Relaxed structures from a DFT study of an adlayer of atomic Br on Mo/N-terminated β-Mo2N(001)

They can include metastable forms and reference structures, such as a clean host or a free molecule. Learned potentials proposed many of the starting structures, and made any amorphous part.

A slab (Br7Mo72N36), relaxed in rev-vdW-DF2 with the first 72 atoms held:
115
Lattice="12.0037 0 0 -3.0009 9.0027 0 0 0 25" pbc="T T F"
Mo 1.511 1.5 6
Mo 7.512 1.5 6
Mo -1.49 4.501 6
Mo 4.511 4.501 6
Mo 1.51 7.502 6
Mo 7.512 7.502 6
N 0.01 0 6.094
N 6.012 0 6.094
N 3.011 3.001 6.094
N 9.013 3.001 6.094
N 0.01 6.002 6.094
N 6.012 6.002 6.094
Mo 4.511 1.5 6.188
Mo 10.513 1.5 6.188
Mo 1.511 4.501 6.188
Mo 7.512 4.501 6.188
Mo -1.49 7.502 6.188
Mo 4.511 7.502 6.188
Mo 3.011 0 7.997
Mo 9.013 0 7.997
Mo 0.01 3.001 7.997
Mo 6.012 3.001 7.997
Mo 3.011 6.002 7.997
Mo 9.013 6.002 7.997
N 1.511 1.5 8.091
N 7.512 1.5 8.091
N -1.49 4.501 8.091
N 4.511 4.501 8.091
N 1.51 7.502 8.091
N 7.512 7.502 8.091
Mo 0.01 0 8.185
Mo 6.012 0 8.185
Mo 3.011 3.001 8.185
Mo 9.013 3.001 8.185
Mo 0.01 6.002 8.185
Mo 6.012 6.002 8.185
Mo 4.511 1.5 9.993
Mo 10.513 1.5 9.993
Mo 1.511 4.501 9.993
Mo 7.512 4.501 9.993
Mo -1.49 7.502 9.993
Mo 4.511 7.502 9.993
N 3.011 0 10.088
N 9.013 0 10.088
N 0.01 3.001 10.088
N 6.012 3.001 10.088
N 3.011 6.002 10.088
N 9.013 6.002 10.088
Mo 1.511 1.5 10.182
Mo 7.512 1.5 10.182
Mo -1.49 4.501 10.182
Mo 4.511 4.501 10.182
Mo 1.51 7.502 10.182
Mo 7.512 7.502 10.182
Mo 0.01 0 11.99
Mo 6.012 0 11.99
Mo 3.011 3.001 11.99
Mo 9.013 3.001 11.99
Mo 0.01 6.002 11.99
Mo 6.012 6.002 11.99
N 4.511 1.5 12.084
N 10.513 1.5 12.084
N 1.511 4.501 12.084
N 7.512 4.501 12.084
N -1.49 7.502 12.084
N 4.511 7.502 12.084
Mo 3.011 0 12.178
Mo 9.013 0 12.178
Mo 0.01 3.001 12.178
Mo 6.012 3.001 12.178
Mo 3.011 6.002 12.178
Mo 9.013 6.002 12.178
N 6.022 0.014 14.046
N 3 2.982 14.041
Mo 4.532 4.505 14.034
N 0.02 6.01 14.043
Mo 1.524 7.522 14.012
N 9.018 2.998 14.073
N 5.991 5.98 14.05
Mo 7.486 7.484 14.137
N 8.994 8.991 14.105
Mo 1.509 1.516 14.198
Mo 7.513 1.485 14.219
Mo -1.465 4.528 14.161
Mo 1.544 4.509 14.233
Mo 7.523 4.51 14.242
Mo -1.475 7.521 14.214
Mo 4.548 1.533 14.278
Mo 10.515 1.51 14.25
Mo 4.537 7.553 14.271
Mo 2.933 5.955 15.917
Mo -0.04 8.932 15.922
Mo -0.062 2.924 15.979
Mo 5.922 3.008 16.026
Mo 8.976 5.942 15.97
Mo 6.002 8.944 16.045
Mo 0.178 0.144 16.139
Mo 3.107 3.052 16.099
Mo 8.978 3.091 16.106
N 4.575 4.653 16.082
Mo 0.058 5.998 16.082
Mo 6.146 6.152 16.106
N 1.537 7.555 16.06
Mo 6.058 0.062 16.154
N 7.688 7.621 16.179
N 1.651 1.629 16.309
N 7.555 1.554 16.334
N -1.445 4.512 16.255
Br -1.271 7.811 18.045
Br 11.018 1.651 18.139
Br 7.997 4.617 18.101
Br 1.568 5.183 18.117
Br 4.404 2.849 18.334
Br 5.661 7.418 18.304
Br 2.71 8.855 18.614

A slab (Br7Mo72N36), relaxed in rev-vdW-DF2 with the first 72 atoms held:
115
Lattice="12.0037 0 0 -3.0009 9.0027 0 0 0 25" pbc="T T F"
Mo 1.511 1.5 6
Mo 7.512 1.5 6
Mo -1.49 4.501 6
Mo 4.511 4.501 6
Mo 1.51 7.502 6
Mo 7.512 7.502 6
N 0.01 0 6.094
N 6.012 0 6.094
N 3.011 3.001 6.094
N 9.013 3.001 6.094
N 0.01 6.002 6.094
N 6.012 6.002 6.094
Mo 4.511 1.5 6.188
Mo 10.513 1.5 6.188
Mo 1.511 4.501 6.188
Mo 7.512 4.501 6.188
Mo -1.49 7.502 6.188
Mo 4.511 7.502 6.188
Mo 3.011 0 7.997
Mo 9.013 0 7.997
Mo 0.01 3.001 7.997
Mo 6.012 3.001 7.997
Mo 3.011 6.002 7.997
Mo 9.013 6.002 7.997
N 1.511 1.5 8.091
N 7.512 1.5 8.091
N -1.49 4.501 8.091
N 4.511 4.501 8.091
N 1.51 7.502 8.091
N 7.512 7.502 8.091
Mo 0.01 0 8.185
Mo 6.012 0 8.185
Mo 3.011 3.001 8.185
Mo 9.013 3.001 8.185
Mo 0.01 6.002 8.185
Mo 6.012 6.002 8.185
Mo 4.511 1.5 9.993
Mo 10.513 1.5 9.993
Mo 1.511 4.501 9.993
Mo 7.512 4.501 9.993
Mo -1.49 7.502 9.993
Mo 4.511 7.502 9.993
N 3.011 0 10.088
N 9.013 0 10.088
N 0.01 3.001 10.088
N 6.012 3.001 10.088
N 3.011 6.002 10.088
N 9.013 6.002 10.088
Mo 1.511 1.5 10.182
Mo 7.512 1.5 10.182
Mo -1.49 4.501 10.182
Mo 4.511 4.501 10.182
Mo 1.51 7.502 10.182
Mo 7.512 7.502 10.182
Mo 0.01 0 11.99
Mo 6.012 0 11.99
Mo 3.011 3.001 11.99
Mo 9.013 3.001 11.99
Mo 0.01 6.002 11.99
Mo 6.012 6.002 11.99
N 4.511 1.5 12.084
N 10.513 1.5 12.084
N 1.511 4.501 12.084
N 7.512 4.501 12.084
N -1.49 7.502 12.084
N 4.511 7.502 12.084
Mo 3.011 0 12.178
Mo 9.013 0 12.178
Mo 0.01 3.001 12.178
Mo 6.012 3.001 12.178
Mo 3.011 6.002 12.178
Mo 9.013 6.002 12.178
Mo 1.518 1.479 13.92
Mo 10.493 4.513 13.971
N 0.024 6.031 14.046
N 6.03 0.011 14.117
N 2.999 2.987 14.055
N 9.037 3.031 14.069
N 6.004 6.003 14.08
N -2.998 8.994 14.057
Mo 4.504 1.491 14.224
Mo 7.522 1.538 14.176
Mo 1.488 4.516 14.233
Mo 4.497 4.459 14.192
Mo 7.536 4.523 14.232
Mo 1.503 7.5 14.232
Mo 7.523 7.51 14.223
Mo 10.483 1.445 14.252
Mo -1.492 7.499 14.281
Mo 4.495 7.471 14.269
N 1.493 1.523 15.932
Mo 0.094 3.062 15.877
Mo 2.942 0.04 15.99
Mo 9.056 0.042 16.015
Mo 6.022 3.004 16.032
N 10.465 4.362 16
Mo 9.11 5.966 16.01
Mo 3.081 6.092 16.017
Mo 8.882 2.841 16.102
Mo 3.024 3.075 16.083
Mo 6.108 5.909 16.101
Mo -0.063 5.967 16.104
Mo 8.992 8.936 16.112
N 7.377 1.355 16.229
Mo 2.857 8.881 16.15
N 4.517 4.549 16.294
N 1.365 7.413 16.349
N 7.503 7.458 16.358
Br 4.655 1.601 18.006
Br 1.46 3.76 18.102
Br 7.255 4.373 18.066
Br 9.782 1.446 18.185
Br 3.911 7.376 18.201
Br 1.307 0.049 18.349
Br -1.392 5.869 18.376

A slab (Br7Mo72N36), relaxed in rev-vdW-DF2 with the first 72 atoms held:
115
Lattice="12.0037 0 0 -3.0009 9.0027 0 0 0 25" pbc="T T F"
Mo 1.511 1.5 6
Mo 7.512 1.5 6
Mo -1.49 4.501 6
Mo 4.511 4.501 6
Mo 1.51 7.502 6
Mo 7.512 7.502 6
N 0.01 0 6.094
N 6.012 0 6.094
N 3.011 3.001 6.094
N 9.013 3.001 6.094
N 0.01 6.002 6.094
N 6.012 6.002 6.094
Mo 4.511 1.5 6.188
Mo 10.513 1.5 6.188
Mo 1.511 4.501 6.188
Mo 7.512 4.501 6.188
Mo -1.49 7.502 6.188
Mo 4.511 7.502 6.188
Mo 3.011 0 7.997
Mo 9.013 0 7.997
Mo 0.01 3.001 7.997
Mo 6.012 3.001 7.997
Mo 3.011 6.002 7.997
Mo 9.013 6.002 7.997
N 1.511 1.5 8.091
N 7.512 1.5 8.091
N -1.49 4.501 8.091
N 4.511 4.501 8.091
N 1.51 7.502 8.091
N 7.512 7.502 8.091
Mo 0.01 0 8.185
Mo 6.012 0 8.185
Mo 3.011 3.001 8.185
Mo 9.013 3.001 8.185
Mo 0.01 6.002 8.185
Mo 6.012 6.002 8.185
Mo 4.511 1.5 9.993
Mo 10.513 1.5 9.993
Mo 1.511 4.501 9.993
Mo 7.512 4.501 9.993
Mo -1.49 7.502 9.993
Mo 4.511 7.502 9.993
N 3.011 0 10.088
N 9.013 0 10.088
N 0.01 3.001 10.088
N 6.012 3.001 10.088
N 3.011 6.002 10.088
N 9.013 6.002 10.088
Mo 1.511 1.5 10.182
Mo 7.512 1.5 10.182
Mo -1.49 4.501 10.182
Mo 4.511 4.501 10.182
Mo 1.51 7.502 10.182
Mo 7.512 7.502 10.182
Mo 0.01 0 11.99
Mo 6.012 0 11.99
Mo 3.011 3.001 11.99
Mo 9.013 3.001 11.99
Mo 0.01 6.002 11.99
Mo 6.012 6.002 11.99
N 4.511 1.5 12.084
N 10.513 1.5 12.084
N 1.511 4.501 12.084
N 7.512 4.501 12.084
N -1.49 7.502 12.084
N 4.511 7.502 12.084
Mo 3.011 0 12.178
Mo 9.013 0 12.178
Mo 0.01 3.001 12.178
Mo 6.012 3.001 12.178
Mo 3.011 6.002 12.178
Mo 9.013 6.002 12.178
N 0.022 0.013 14.049
N -0.003 5.984 14.025
N 6.018 6.005 14.036
Mo 7.524 7.518 14.033
N 3.008 2.999 14.07
N 9.003 2.981 14.058
Mo -1.466 4.509 14.117
Mo 4.532 4.522 14.137
Mo 1.501 7.499 14.07
N 2.991 8.988 14.092
Mo 1.516 1.49 14.224
Mo 4.506 1.506 14.244
Mo 7.504 1.5 14.192
Mo 7.546 4.51 14.227
Mo 4.527 7.513 14.213
Mo 10.553 1.535 14.279
Mo 1.525 4.526 14.256
Mo -1.463 7.555 14.272
Mo 8.928 5.962 15.925
Mo 5.957 8.939 15.923
Mo 5.957 2.922 15.967
Mo -0.069 2.99 16.045
Mo 2.966 5.93 15.973
Mo 0.011 8.934 16.043
Mo 6.179 0.145 16.124
Mo 2.99 3.08 16.112
Mo 9.132 3.103 16.119
Mo 6.071 6.012 16.071
Mo 0.065 6.135 16.084
N 1.663 7.579 16.111
N 7.541 7.565 16.085
Mo 0.064 0.049 16.16
N 4.572 4.512 16.219
N -1.414 4.66 16.179
N 1.556 1.547 16.337
N 7.664 1.64 16.291
Br 4.723 7.83 18.043
Br 4.995 1.634 18.108
Br 7.573 5.103 18.096
Br 2.16 4.563 18.163
Br 10.426 2.743 18.339
Br -0.234 7.379 18.324
Br 8.801 8.781 18.626

A slab (Br8Mo72N36), relaxed in rev-vdW-DF2 with the first 72 atoms held:
116
Lattice="12.0037 0 0 -3.0009 9.0027 0 0 0 25" pbc="T T F"
Mo 1.511 1.5 6
Mo 7.512 1.5 6
Mo -1.49 4.501 6
Mo 4.511 4.501 6
Mo 1.51 7.502 6
Mo 7.512 7.502 6
N 0.01 0 6.094
N 6.012 0 6.094
N 3.011 3.001 6.094
N 9.013 3.001 6.094
N 0.01 6.002 6.094
N 6.012 6.002 6.094
Mo 4.511 1.5 6.188
Mo 10.513 1.5 6.188
Mo 1.511 4.501 6.188
Mo 7.512 4.501 6.188
Mo -1.49 7.502 6.188
Mo 4.511 7.502 6.188
Mo 3.011 0 7.997
Mo 9.013 0 7.997
Mo 0.01 3.001 7.997
Mo 6.012 3.001 7.997
Mo 3.011 6.002 7.997
Mo 9.013 6.002 7.997
N 1.511 1.5 8.091
N 7.512 1.5 8.091
N -1.49 4.501 8.091
N 4.511 4.501 8.091
N 1.51 7.502 8.091
N 7.512 7.502 8.091
Mo 0.01 0 8.185
Mo 6.012 0 8.185
Mo 3.011 3.001 8.185
Mo 9.013 3.001 8.185
Mo 0.01 6.002 8.185
Mo 6.012 6.002 8.185
Mo 4.511 1.5 9.993
Mo 10.513 1.5 9.993
Mo 1.511 4.501 9.993
Mo 7.512 4.501 9.993
Mo -1.49 7.502 9.993
Mo 4.511 7.502 9.993
N 3.011 0 10.088
N 9.013 0 10.088
N 0.01 3.001 10.088
N 6.012 3.001 10.088
N 3.011 6.002 10.088
N 9.013 6.002 10.088
Mo 1.511 1.5 10.182
Mo 7.512 1.5 10.182
Mo -1.49 4.501 10.182
Mo 4.511 4.501 10.182
Mo 1.51 7.502 10.182
Mo 7.512 7.502 10.182
Mo 0.01 0 11.99
Mo 6.012 0 11.99
Mo 3.011 3.001 11.99
Mo 9.013 3.001 11.99
Mo 0.01 6.002 11.99
Mo 6.012 6.002 11.99
N 4.511 1.5 12.084
N 10.513 1.5 12.084
N 1.511 4.501 12.084
N 7.512 4.501 12.084
N -1.49 7.502 12.084
N 4.511 7.502 12.084
Mo 3.011 0 12.178
Mo 9.013 0 12.178
Mo 0.01 3.001 12.178
Mo 6.012 3.001 12.178
Mo 3.011 6.002 12.178
Mo 9.013 6.002 12.178
Mo 1.509 1.502 13.907
N -0.006 5.973 14.033
Mo 1.523 7.504 13.985
N 3.004 2.995 14.083
N 9.001 2.988 14.103
Mo 4.491 4.513 14.146
N 6.026 6.002 14.054
N -2.984 8.996 14.072
N 3.003 8.972 14.07
Mo 4.539 1.542 14.208
Mo 7.52 1.456 14.165
Mo 10.509 1.485 14.218
Mo -1.497 4.509 14.194
Mo -1.461 7.482 14.231
Mo 7.497 7.535 14.236
Mo 1.525 4.516 14.254
Mo 7.559 4.561 14.294
Mo 4.524 7.482 14.262
N 1.53 1.462 15.918
Mo 5.966 2.996 15.931
Mo -0.071 8.942 15.865
Mo 0.103 2.961 15.957
Mo 2.926 6.046 15.974
N 1.6 7.692 16.009
Mo 8.957 0.031 16.104
Mo 6.159 0.215 16.117
Mo 3.11 3.029 16.128
Mo 8.992 5.913 16.064
Mo 0.169 6.08 16.088
Mo 8.983 8.92 16.099
N 7.652 1.741 16.197
Mo 9.264 3.141 16.16
N 4.499 4.579 16.236
Mo 5.996 6.014 16.182
N -1.26 4.637 16.265
N 7.493 7.458 16.336
Br 10.489 1.3 17.97
Br 4.764 1.829 17.986
Br -1.386 8.206 18.087
Br 1.475 3.038 18.259
Br 8.755 4.454 18.347
Br 4.369 8.634 18.302
Br 1.606 6.196 18.355
Br 5.811 5.765 18.674

A slab (Br8Mo72N36), relaxed in rev-vdW-DF2 with the first 72 atoms held:
116
Lattice="12.0037 0 0 -3.0009 9.0027 0 0 0 25" pbc="T T F"
Mo 1.511 1.5 6
Mo 7.512 1.5 6
Mo -1.49 4.501 6
Mo 4.511 4.501 6
Mo 1.51 7.502 6
Mo 7.512 7.502 6
N 0.01 0 6.094
N 6.012 0 6.094
N 3.011 3.001 6.094
N 9.013 3.001 6.094
N 0.01 6.002 6.094
N 6.012 6.002 6.094
Mo 4.511 1.5 6.188
Mo 10.513 1.5 6.188
Mo 1.511 4.501 6.188
Mo 7.512 4.501 6.188
Mo -1.49 7.502 6.188
Mo 4.511 7.502 6.188
Mo 3.011 0 7.997
Mo 9.013 0 7.997
Mo 0.01 3.001 7.997
Mo 6.012 3.001 7.997
Mo 3.011 6.002 7.997
Mo 9.013 6.002 7.997
N 1.511 1.5 8.091
N 7.512 1.5 8.091
N -1.49 4.501 8.091
N 4.511 4.501 8.091
N 1.51 7.502 8.091
N 7.512 7.502 8.091
Mo 0.01 0 8.185
Mo 6.012 0 8.185
Mo 3.011 3.001 8.185
Mo 9.013 3.001 8.185
Mo 0.01 6.002 8.185
Mo 6.012 6.002 8.185
Mo 4.511 1.5 9.993
Mo 10.513 1.5 9.993
Mo 1.511 4.501 9.993
Mo 7.512 4.501 9.993
Mo -1.49 7.502 9.993
Mo 4.511 7.502 9.993
N 3.011 0 10.088
N 9.013 0 10.088
N 0.01 3.001 10.088
N 6.012 3.001 10.088
N 3.011 6.002 10.088
N 9.013 6.002 10.088
Mo 1.511 1.5 10.182
Mo 7.512 1.5 10.182
Mo -1.49 4.501 10.182
Mo 4.511 4.501 10.182
Mo 1.51 7.502 10.182
Mo 7.512 7.502 10.182
Mo 0.01 0 11.99
Mo 6.012 0 11.99
Mo 3.011 3.001 11.99
Mo 9.013 3.001 11.99
Mo 0.01 6.002 11.99
Mo 6.012 6.002 11.99
N 4.511 1.5 12.084
N 10.513 1.5 12.084
N 1.511 4.501 12.084
N 7.512 4.501 12.084
N -1.49 7.502 12.084
N 4.511 7.502 12.084
Mo 3.011 0 12.178
Mo 9.013 0 12.178
Mo 0.01 3.001 12.178
Mo 6.012 3.001 12.178
Mo 3.011 6.002 12.178
Mo 9.013 6.002 12.178
Mo -1.492 4.504 13.907
Mo 1.523 1.502 13.987
N 8.997 8.974 14.033
N 6.027 0.001 14.054
N 3.003 2.971 14.069
N 9.02 2.995 14.072
N 0.003 5.997 14.083
N 5.999 5.989 14.103
Mo 1.49 7.514 14.146
Mo 7.497 1.533 14.236
Mo 10.542 1.479 14.23
Mo 1.539 4.543 14.208
Mo 4.519 4.458 14.164
Mo 7.508 4.486 14.217
Mo 7.506 7.509 14.194
Mo 4.524 1.481 14.262
Mo -1.476 7.517 14.254
Mo 4.558 7.562 14.293
Mo -0.071 2.941 15.865
N -1.47 4.464 15.918
Mo 2.965 5.996 15.931
Mo 2.925 0.045 15.975
N 1.601 1.692 16.012
Mo 9.105 5.962 15.957
Mo 0.171 0.081 16.088
Mo 8.984 2.918 16.099
Mo 5.957 3.032 16.103
Mo 3.158 3.216 16.117
Mo 0.11 6.03 16.128
Mo 5.992 8.913 16.064
Mo 5.997 0.012 16.182
N 4.652 4.742 16.196
Mo 6.265 6.141 16.16
N 1.499 7.58 16.236
N 7.494 1.456 16.336
N 7.745 7.638 16.265
Br 7.489 4.301 17.969
Br 1.763 4.831 17.986
Br 10.618 2.203 18.087
Br 4.37 2.633 18.302
Br -1.526 6.039 18.259
Br 5.755 7.453 18.347
Br 1.607 0.194 18.358
Br 2.813 8.767 18.674

A slab (Br8Mo72N36), relaxed in rev-vdW-DF2 with the first 72 atoms held:
116
Lattice="12.0037 0 0 -3.0009 9.0027 0 0 0 25" pbc="T T F"
Mo 1.511 1.5 6
Mo 7.512 1.5 6
Mo -1.49 4.501 6
Mo 4.511 4.501 6
Mo 1.51 7.502 6
Mo 7.512 7.502 6
N 0.01 0 6.094
N 6.012 0 6.094
N 3.011 3.001 6.094
N 9.013 3.001 6.094
N 0.01 6.002 6.094
N 6.012 6.002 6.094
Mo 4.511 1.5 6.188
Mo 10.513 1.5 6.188
Mo 1.511 4.501 6.188
Mo 7.512 4.501 6.188
Mo -1.49 7.502 6.188
Mo 4.511 7.502 6.188
Mo 3.011 0 7.997
Mo 9.013 0 7.997
Mo 0.01 3.001 7.997
Mo 6.012 3.001 7.997
Mo 3.011 6.002 7.997
Mo 9.013 6.002 7.997
N 1.511 1.5 8.091
N 7.512 1.5 8.091
N -1.49 4.501 8.091
N 4.511 4.501 8.091
N 1.51 7.502 8.091
N 7.512 7.502 8.091
Mo 0.01 0 8.185
Mo 6.012 0 8.185
Mo 3.011 3.001 8.185
Mo 9.013 3.001 8.185
Mo 0.01 6.002 8.185
Mo 6.012 6.002 8.185
Mo 4.511 1.5 9.993
Mo 10.513 1.5 9.993
Mo 1.511 4.501 9.993
Mo 7.512 4.501 9.993
Mo -1.49 7.502 9.993
Mo 4.511 7.502 9.993
N 3.011 0 10.088
N 9.013 0 10.088
N 0.01 3.001 10.088
N 6.012 3.001 10.088
N 3.011 6.002 10.088
N 9.013 6.002 10.088
Mo 1.511 1.5 10.182
Mo 7.512 1.5 10.182
Mo -1.49 4.501 10.182
Mo 4.511 4.501 10.182
Mo 1.51 7.502 10.182
Mo 7.512 7.502 10.182
Mo 0.01 0 11.99
Mo 6.012 0 11.99
Mo 3.011 3.001 11.99
Mo 9.013 3.001 11.99
Mo 0.01 6.002 11.99
Mo 6.012 6.002 11.99
N 4.511 1.5 12.084
N 10.513 1.5 12.084
N 1.511 4.501 12.084
N 7.512 4.501 12.084
N -1.49 7.502 12.084
N 4.511 7.502 12.084
Mo 3.011 0 12.178
Mo 9.013 0 12.178
Mo 0.01 3.001 12.178
Mo 6.012 3.001 12.178
Mo 3.011 6.002 12.178
Mo 9.013 6.002 12.178
Mo 4.52 4.495 13.95
Mo 1.5 7.51 13.9
N 2.993 2.985 14.026
N 6.015 -0.001 14.051
N 9.034 3 14.084
N 0.01 6.006 14.078
N 5.999 5.973 14.072
N 8.988 8.993 14.074
Mo 1.507 1.522 14.164
Mo 7.502 1.495 14.175
Mo 7.51 4.451 14.233
Mo 10.488 4.542 14.241
Mo -1.469 7.49 14.236
Mo 4.52 7.527 14.219
Mo 7.482 7.492 14.211
Mo 4.522 1.51 14.262
Mo 10.542 1.491 14.289
Mo 1.509 4.464 14.257
Mo 2.937 5.983 15.891
N 1.485 7.482 15.898
Mo 5.9 3.066 15.993
N 4.508 4.634 15.969
Mo 0.097 8.995 15.955
Mo 6.027 0.013 16.097
Mo 8.976 0.06 16.096
Mo 9.014 2.926 16.149
Mo 0.022 2.953 16.08
Mo 3.086 2.979 16.077
Mo 0.002 5.901 16.117
Mo 8.995 6.016 16.095
Mo 6.156 6.106 16.088
Mo -2.785 8.945 16.092
N 7.4 1.572 16.245
N 1.599 1.523 16.262
N 10.471 4.446 16.339
N 7.581 7.659 16.298
Br 7.573 4.774 18.037
Br 4.762 7.328 17.99
Br 1.651 5.588 18.145
Br -1.732 7.385 18.063
Br 4.577 0.046 18.27
Br 9.35 1.398 18.335
Br 4.368 3.192 18.368
Br 0.26 2.691 18.603

A slab (Br8Mo72N36), relaxed in rev-vdW-DF2 with the first 72 atoms held:
116
Lattice="12.0037 0 0 -3.0009 9.0027 0 0 0 25" pbc="T T F"
Mo 1.511 1.5 6
Mo 7.512 1.5 6
Mo -1.49 4.501 6
Mo 4.511 4.501 6
Mo 1.51 7.502 6
Mo 7.512 7.502 6
N 0.01 0 6.094
N 6.012 0 6.094
N 3.011 3.001 6.094
N 9.013 3.001 6.094
N 0.01 6.002 6.094
N 6.012 6.002 6.094
Mo 4.511 1.5 6.188
Mo 10.513 1.5 6.188
Mo 1.511 4.501 6.188
Mo 7.512 4.501 6.188
Mo -1.49 7.502 6.188
Mo 4.511 7.502 6.188
Mo 3.011 0 7.997
Mo 9.013 0 7.997
Mo 0.01 3.001 7.997
Mo 6.012 3.001 7.997
Mo 3.011 6.002 7.997
Mo 9.013 6.002 7.997
N 1.511 1.5 8.091
N 7.512 1.5 8.091
N -1.49 4.501 8.091
N 4.511 4.501 8.091
N 1.51 7.502 8.091
N 7.512 7.502 8.091
Mo 0.01 0 8.185
Mo 6.012 0 8.185
Mo 3.011 3.001 8.185
Mo 9.013 3.001 8.185
Mo 0.01 6.002 8.185
Mo 6.012 6.002 8.185
Mo 4.511 1.5 9.993
Mo 10.513 1.5 9.993
Mo 1.511 4.501 9.993
Mo 7.512 4.501 9.993
Mo -1.49 7.502 9.993
Mo 4.511 7.502 9.993
N 3.011 0 10.088
N 9.013 0 10.088
N 0.01 3.001 10.088
N 6.012 3.001 10.088
N 3.011 6.002 10.088
N 9.013 6.002 10.088
Mo 1.511 1.5 10.182
Mo 7.512 1.5 10.182
Mo -1.49 4.501 10.182
Mo 4.511 4.501 10.182
Mo 1.51 7.502 10.182
Mo 7.512 7.502 10.182
Mo 0.01 0 11.99
Mo 6.012 0 11.99
Mo 3.011 3.001 11.99
Mo 9.013 3.001 11.99
Mo 0.01 6.002 11.99
Mo 6.012 6.002 11.99
N 4.511 1.5 12.084
N 10.513 1.5 12.084
N 1.511 4.501 12.084
N 7.512 4.501 12.084
N -1.49 7.502 12.084
N 4.511 7.502 12.084
Mo 3.011 0 12.178
Mo 9.013 0 12.178
Mo 0.01 3.001 12.178
Mo 6.012 3.001 12.178
Mo 3.011 6.002 12.178
Mo 9.013 6.002 12.178
Mo 4.52 4.495 13.95
Mo 1.5 7.51 13.9
N 2.993 2.985 14.026
N 6.016 0 14.051
N 9.035 3 14.085
N 0.011 6.007 14.078
N 5.999 5.973 14.072
N 8.988 8.993 14.075
Mo 1.508 1.521 14.164
Mo 7.503 1.495 14.176
Mo -1.515 4.542 14.241
Mo 7.51 4.451 14.232
Mo -1.469 7.49 14.236
Mo 4.52 7.527 14.219
Mo 7.482 7.492 14.211
Mo 4.522 1.51 14.262
Mo 10.542 1.491 14.289
Mo 1.51 4.464 14.257
Mo 2.938 5.983 15.891
N 1.485 7.482 15.898
Mo 5.9 3.066 15.993
N 4.508 4.634 15.969
Mo 0.097 8.994 15.956
Mo 6.026 0.014 16.096
Mo 8.976 0.06 16.097
Mo 9.013 2.926 16.149
Mo 0.022 2.953 16.08
Mo 3.087 2.978 16.077
Mo 0.002 5.901 16.117
Mo 8.995 6.015 16.095
Mo 6.155 6.107 16.088
Mo -2.785 8.944 16.092
N 7.4 1.571 16.246
N 1.6 1.522 16.262
N 10.472 4.445 16.339
N 7.581 7.659 16.298
Br 7.574 4.772 18.035
Br 4.765 7.325 17.993
Br 1.651 5.587 18.145
Br -1.732 7.385 18.063
Br 4.577 0.045 18.271
Br 9.351 1.397 18.335
Br 4.369 3.192 18.367
Br 0.261 2.69 18.604

A slab (Br9Mo72N36), relaxed in rev-vdW-DF2 with the first 72 atoms held:
117
Lattice="12.0037 0 0 -3.0009 9.0027 0 0 0 25" pbc="T T F"
Mo 1.511 1.5 6
Mo 7.512 1.5 6
Mo -1.49 4.501 6
Mo 4.511 4.501 6
Mo 1.51 7.502 6
Mo 7.512 7.502 6
N 0.01 0 6.094
N 6.012 0 6.094
N 3.011 3.001 6.094
N 9.013 3.001 6.094
N 0.01 6.002 6.094
N 6.012 6.002 6.094
Mo 4.511 1.5 6.188
Mo 10.513 1.5 6.188
Mo 1.511 4.501 6.188
Mo 7.512 4.501 6.188
Mo -1.49 7.502 6.188
Mo 4.511 7.502 6.188
Mo 3.011 0 7.997
Mo 9.013 0 7.997
Mo 0.01 3.001 7.997
Mo 6.012 3.001 7.997
Mo 3.011 6.002 7.997
Mo 9.013 6.002 7.997
N 1.511 1.5 8.091
N 7.512 1.5 8.091
N -1.49 4.501 8.091
N 4.511 4.501 8.091
N 1.51 7.502 8.091
N 7.512 7.502 8.091
Mo 0.01 0 8.185
Mo 6.012 0 8.185
Mo 3.011 3.001 8.185
Mo 9.013 3.001 8.185
Mo 0.01 6.002 8.185
Mo 6.012 6.002 8.185
Mo 4.511 1.5 9.993
Mo 10.513 1.5 9.993
Mo 1.511 4.501 9.993
Mo 7.512 4.501 9.993
Mo -1.49 7.502 9.993
Mo 4.511 7.502 9.993
N 3.011 0 10.088
N 9.013 0 10.088
N 0.01 3.001 10.088
N 6.012 3.001 10.088
N 3.011 6.002 10.088
N 9.013 6.002 10.088
Mo 1.511 1.5 10.182
Mo 7.512 1.5 10.182
Mo -1.49 4.501 10.182
Mo 4.511 4.501 10.182
Mo 1.51 7.502 10.182
Mo 7.512 7.502 10.182
Mo 0.01 0 11.99
Mo 6.012 0 11.99
Mo 3.011 3.001 11.99
Mo 9.013 3.001 11.99
Mo 0.01 6.002 11.99
Mo 6.012 6.002 11.99
N 4.511 1.5 12.084
N 10.513 1.5 12.084
N 1.511 4.501 12.084
N 7.512 4.501 12.084
N -1.49 7.502 12.084
N 4.511 7.502 12.084
Mo 3.011 0 12.178
Mo 9.013 0 12.178
Mo 0.01 3.001 12.178
Mo 6.012 3.001 12.178
Mo 3.011 6.002 12.178
Mo 9.013 6.002 12.178
Mo 1.512 1.473 14.032
Mo 7.511 1.528 14.032
N 9.008 3.013 14.022
Mo 10.478 4.52 14.037
N 0.019 5.994 14.037
N 6.003 6.009 14.035
Mo 7.547 7.484 14.038
N -2.986 8.99 14.022
N 5.999 0.007 14.064
N 3.024 2.994 14.064
Mo 10.513 1.5 14.247
Mo 4.499 4.515 14.158
Mo 1.522 7.489 14.16
Mo 4.511 1.5 14.293
Mo 1.518 4.519 14.261
Mo 7.517 4.495 14.263
Mo -1.494 7.508 14.262
Mo 4.503 7.485 14.261
Mo 0.065 3.02 15.905
Mo 5.955 8.983 15.906
Mo 3.037 0.021 16.006
Mo 5.984 2.98 16.005
Mo 11.976 0.042 16.124
N 1.531 1.466 16.083
N 7.491 1.535 16.082
Mo 9.051 2.957 16.124
Mo 2.938 3.064 16.108
N -1.46 4.461 16.082
Mo 6.051 5.938 16.089
Mo 3.012 6.002 16.074
Mo 9.013 6.002 16.107
Mo -0.028 6.066 16.09
N 7.481 7.543 16.083
Mo 3.083 8.939 16.109
N 4.501 4.506 16.252
N 1.521 7.498 16.255
Br 1.15 3.466 18.16
Br 4.871 8.542 18.164
Br 7.315 5.618 18.268
Br -1.295 6.386 18.269
Br 11.694 0.217 18.55
Br 3.326 0.362 18.453
Br 5.694 2.64 18.452
Br 9.331 2.786 18.55
Br 3.016 6 18.608
